Relaxed surfaces of ZrSn3O8 (P2/m)

Miller indices refer to the conventional cell with roughly a = 9.6 Å, b = 3.2 Å, c = 4.8 Å, beta = 90.1°. A slab's termination, or an adsorbate's site, needn't be the most stable one. Unless it was free, the lattice is the bulk crystal's, which may come from another functional.

A (20-1) slab (32 O, 12 Sn and 4 Zr atoms), relaxed in r2SCAN:
48
Lattice="3.2105 0 0 0 13.5924 0 0 0 27.8191" pbc="T T F"
O 1.605 3.385 7.43
O 1.605 10.203 7.453
Sn 0 3.391 8.592
Zr 0 10.192 8.584
O 0 1.276 8.734
O 0 5.509 8.707
O 0 8.017 8.666
O 0 12.364 8.7
Sn 1.605 0.024 9.017
Sn 1.605 6.762 8.989
O 1.605 3.389 10.043
O 1.605 10.197 10.096
O 1.605 6.803 10.971
O 1.605 13.583 11.003
Sn 1.605 3.373 12.062
Sn 1.605 10.221 12.098
O 0 2.047 12.184
O 0 4.698 12.168
O 0 8.889 12.215
O 0 11.545 12.23
Zr 0 6.805 12.366
Sn 0 13.589 12.356
O 1.605 0.016 13.624
O 1.605 6.784 13.651
O 1.605 3.408 14.168
O 1.605 10.176 14.195
Zr 0 3.388 15.454
Sn 0 10.196 15.463
O 0 1.303 15.604
O 0 8.145 15.635
O 0 12.239 15.589
O 0 5.494 15.652
Sn 1.605 13.563 15.721
Sn 1.605 6.819 15.757
O 1.605 3.39 16.848
O 1.605 10.202 16.816
O 1.605 13.587 17.723
O 1.605 6.803 17.776
Sn 1.605 3.43 18.83
Sn 1.605 10.168 18.802
O 0 4.684 19.112
O 0 8.917 19.085
O 0 11.42 19.119
Zr 0 0 19.235
O 0 2.175 19.153
Sn 0 6.801 19.227
O 1.605 6.807 20.389
O 1.605 13.582 20.367

A (011) slab (32 O, 12 Sn and 4 Zr atoms), relaxed in r2SCAN:
48
Lattice="5.7704 0 0 0.0373 9.5882 0 0 0 24.6499" pbc="T T F"
O 2.814 3.284 7.53
O 5.706 3.899 7.491
O 2.761 8.104 7.565
O 5.661 8.523 7.572
Zr 4.081 9.4 8.284
Sn 1.173 2.623 8.422
Sn 4.087 4.56 8.4
Sn 1.192 7.266 8.401
O 2.269 0.964 9.075
O 5.228 1.545 9.081
O 2.37 5.677 9.067
O 5.244 6.196 9.09
O 3.942 8.677 10.158
O 0.995 3.368 10.296
O 3.876 3.867 10.29
O 1.026 8.061 10.261
Zr 2.173 0.095 10.942
Sn 5.087 2.367 11
Sn 2.207 4.859 11.002
Sn 5.089 7.143 10.963
O 0.497 0.915 11.799
O 3.419 1.508 11.84
O 0.517 5.708 11.801
O 3.398 6.319 11.774
O 2.13 3.915 12.849
O 4.998 8.115 12.81
O 5.019 3.303 12.876
O 2.15 8.708 12.851
Sn 0.439 4.764 13.648
Sn 3.328 2.48 13.687
Sn 3.33 7.256 13.65
Zr 0.474 9.528 13.708
O 1.621 1.562 14.389
O 4.541 5.756 14.36
O 1.652 6.255 14.354
O 4.475 0.946 14.492
O 3.173 3.427 15.56
O 0.277 3.946 15.583
O 3.189 8.078 15.569
O 0.377 8.659 15.575
Sn 1.455 2.357 16.249
Sn 4.33 5.063 16.25
Sn 1.474 7 16.228
Zr 4.336 0.223 16.366
O 2.756 1.1 17.077
O 5.656 1.518 17.085
O 5.603 6.338 17.12
O 2.711 5.723 17.159

A (210) slab (32 O, 12 Sn and 4 Zr atoms), relaxed in r2SCAN:
48
Lattice="4.7948 0 0 0.0448 11.5397 0 0 0 24.6718" pbc="T T F"
O 3.914 3.878 7.528
O 3.311 1.021 7.551
O 3.337 6.7 7.558
O 3.797 9.637 7.558
Zr 4.612 8.036 8.291
Sn 4.611 2.267 8.421
Sn 2.581 5.083 8.403
Sn 2.6 10.974 8.438
O 0.908 0.562 9.098
O 1.493 3.376 9.091
O 0.981 6.242 9.059
O 1.514 9.267 9.097
O 3.915 7.873 10.171
O 3.894 2.088 10.308
O 3.334 4.923 10.283
O 3.379 10.781 10.297
Zr 0.137 6.146 10.946
Sn 0.065 0.404 11.018
Sn 2.363 3.254 11.02
Sn 2.415 9.08 10.966
O 1.51 1.585 11.844
O 0.937 4.463 11.828
O 1.577 7.395 11.786
O 0.959 10.254 11.8
O 3.948 6.111 12.844
O 3.374 8.99 12.827
O 3.925 0.32 12.872
O 3.308 3.179 12.886
Sn 2.469 1.495 13.706
Zr 4.747 4.428 13.726
Sn 2.522 7.32 13.652
Sn 4.819 10.17 13.654
O 1.55 5.651 14.389
O 0.99 8.486 14.364
O 1.55 11.333 14.375
O 0.97 2.701 14.501
O 3.37 1.307 15.575
O 3.903 4.332 15.613
O 3.392 7.198 15.58
O 3.976 10.012 15.574
Sn 2.329 11.14 16.234
Sn 2.304 5.491 16.269
Sn 0.274 8.307 16.25
Zr 0.272 2.538 16.38
O 1.087 0.937 17.114
O 1.547 3.874 17.114
O 0.971 6.696 17.144
O 1.573 9.553 17.12

A (201) slab (24 O, 9 Sn and 3 Zr atoms), relaxed in r2SCAN:
36
Lattice="3.2105 0 0 0 13.529 0 0 0 24.4772" pbc="T T F"
O 0 10.197 7.487
O 0 3.343 7.561
O 1.605 1.251 8.712
Sn 1.605 3.379 8.725
O 1.605 5.493 8.724
O 1.605 8.035 8.692
Sn 1.605 10.153 8.657
O 1.605 12.283 8.705
Sn 0 0.002 8.916
Zr 0 6.767 8.956
O 0 10.15 10.137
O 0 3.37 10.189
O 0 0.013 10.917
O 0 6.76 10.938
Sn 1.605 0.017 12.202
Sn 0 3.384 12.239
O 1.605 4.727 12.226
O 1.605 8.779 12.233
Zr 0 10.148 12.239
O 1.605 11.517 12.244
O 1.605 2.04 12.252
Sn 1.605 6.75 12.275
O 0 0.007 13.539
O 0 6.754 13.56
O 0 3.397 14.288
O 0 10.146 14.34
Zr 0 0 15.521
Sn 0 6.765 15.562
O 1.605 1.274 15.753
Sn 1.605 3.388 15.752
O 1.605 5.516 15.765
O 1.605 8.013 15.773
Sn 1.605 10.143 15.82
O 1.605 12.261 15.786
O 0 3.424 16.916
O 0 10.099 16.99

A (100) slab (16 O, 6 Sn and 2 Zr atoms), relaxed in r2SCAN with the first 14 atoms held:
24
Lattice="3.2105 0 0 0 4.7948 0 0 0 33.6241" pbc="T T F"
O 0 3.392 11.802
O 1.605 0.986 12.312
Sn 0 0.067 13.241
O 1.605 3.943 14.171
O 0 1.537 14.681
Sn 1.605 2.468 15.607
O 0 3.397 16.536
O 1.605 1.032 17.088
Zr 0 0.09 18.036
O 1.605 3.942 18.983
O 0 1.577 19.535
Sn 1.605 2.506 20.465
O 0 3.437 21.39
O 1.605 1.031 21.9
O 1.605 0.702 7.465
Zr 0 0.135 8.474
O 1.605 3.731 9.327
O 0 1.457 9.988
Sn 1.605 2.468 10.88
Sn 0 0.111 22.828
O 1.605 3.948 23.731
O 0 1.47 24.347
Sn 1.605 2.574 25.219
O 0 3.164 26.255

A (212) slab (48 O, 18 Sn and 6 Zr atoms), relaxed in r2SCAN:
72
Lattice="8.0137 0 0 -2.842 10.3159 0 0 0 25.0296" pbc="T T F"
O 6.929 2.591 7.263
O 1.593 7.826 7.265
O 1.017 5.125 8.023
Sn 2.622 6.274 8.091
O 4.375 7.131 8.115
Sn 0.147 1.19 8.187
O 1.883 2.046 8.157
O -1.616 9.618 8.186
Sn 5.571 3.49 8.298
O 3.733 4.344 8.322
Zr 0.22 8.711 8.305
O 3.882 10.099 8.305
O 4.618 2.025 9.235
O -0.81 7.309 9.209
Zr 5.228 8.285 9.433
Sn 2.789 2.962 9.7
O 6.373 4.597 9.696
Sn 0.195 5.55 9.811
O 0.981 9.773 9.774
Sn 5.667 0.389 9.946
O 7.373 1.577 10.048
O 1.94 6.682 9.989
O 1.087 3.823 10.479
O 3.666 8.987 10.597
O 4.767 6.688 10.956
O 2.137 1.511 11.059
O 3.78 3.933 11.335
O -1.617 9.124 11.458
Sn 0.327 2.324 11.671
Sn 5.599 4.942 11.663
O -0.581 5.865 11.682
Zr 2.99 7.384 11.703
Sn 0.168 10.094 11.732
O 4.829 0.754 11.771
O 6.505 3.15 12.214
O 1.121 8.338 12.195
O 7.569 0.788 12.815
O 2.098 5.915 12.834
O 1.232 3.184 13.259
Sn 3.051 4.16 13.298
Zr 0.229 6.87 13.327
O 3.799 8.389 13.348
Sn 5.733 1.614 13.359
Sn -2.381 9.312 13.367
O 4.836 5.129 13.572
O 2.28 0.004 13.695
O 3.924 2.427 13.971
O -1.548 7.566 14.073
O -0.447 5.266 14.433
O 4.974 0.115 14.55
O 6.701 2.361 14.982
O 1.278 7.572 15.041
Sn 0.393 3.548 15.084
Sn 3.024 8.703 15.219
Sn 3.272 0.976 15.33
O 2.237 4.481 15.256
O 4.859 9.656 15.334
Zr 6.005 5.968 15.596
O 1.442 1.913 15.795
O 4.029 6.945 15.821
Sn 0.49 0.447 16.732
O -0.663 4.154 16.725
Zr 2.999 5.543 16.724
O -0.515 9.91 16.707
Sn 5.914 2.747 16.842
O 4.835 4.635 16.844
O 4.177 1.892 16.873
O -1.156 7.122 16.915
Sn 0.596 7.979 16.939
O 2.201 9.129 17.007
O 7.145 1.347 17.766
O 1.625 6.427 17.764

A (411) slab (48 O, 18 Sn and 6 Zr atoms), relaxed in r2SCAN:
72
Lattice="5.7704 0 0 1.412 14.3272 0 0 0 25.0149" pbc="T T F"
O 5.451 4.978 7.244
O 3.399 12.27 7.3
Sn 4.636 6.681 8.109
O 6.221 7.807 8.094
O 6.55 12.973 8.072
O 2.589 0.848 8.178
O 2.761 6.008 8.201
O 3.518 8.536 8.166
Sn 2.532 13.909 8.159
Sn 5.633 3.38 8.311
Zr 3.539 10.608 8.265
O 5.541 1.372 8.36
O 3.89 3.213 9.239
O 1.838 10.342 9.21
Zr 1.822 8.131 9.453
Sn 3.858 1.176 9.705
O 1.194 3.608 9.725
O 4.835 10.832 9.724
Sn 6.508 12.046 9.847
Sn 2.842 4.859 9.884
O 4.648 5.914 10.005
O 2.528 13.074 10.044
O 5.314 13.601 10.48
O 1.712 6.392 10.559
O 5.999 8.455 10.939
O 2.282 1.224 11.095
O 5.141 1.659 11.401
O 3.17 8.72 11.372
Sn 1.114 2.791 11.708
O 2.807 3.961 11.716
Zr 5.752 6.543 11.686
Sn 4.784 9.959 11.671
O 6.408 11.219 11.728
Sn 3.638 13.569 11.68
O 5.764 4.448 12.157
O 3.553 11.551 12.201
O 1.918 13.591 12.814
O 4.065 6.366 12.858
Sn 5.045 0.855 13.344
Zr 4.077 4.271 13.329
O 1.251 6.853 13.299
Sn 2.944 8.023 13.307
Sn 1.832 11.573 13.334
O 4.833 13.923 13.287
O 0.889 2.094 13.643
O 4.688 9.155 13.613
O 1.776 9.59 13.92
O 3.83 2.359 14.076
O 2.347 4.422 14.456
O 5.927 11.54 14.535
O 5.181 4.9 15.01
O 2.942 12.068 14.971
Sn 1.217 5.955 15.131
Sn 4.733 13.095 15.168
O 2.865 7.206 15.29
Sn 5.971 9.638 15.31
O 6.406 14.309 15.291
Zr 2.236 2.683 15.562
O 2.22 0.472 15.805
O 5.939 7.601 15.776
Sn 4.196 7.434 16.704
O 4.287 9.443 16.655
Zr 0.52 0.206 16.75
O 0.54 2.278 16.849
O 1.297 4.806 16.814
O 1.47 9.966 16.837
O 3.608 3.007 16.921
Sn 5.193 4.133 16.905
Sn 2.939 11.232 16.856
O 4.691 12.168 16.943
O 2.071 12.872 17.715
O 4.378 5.836 17.771
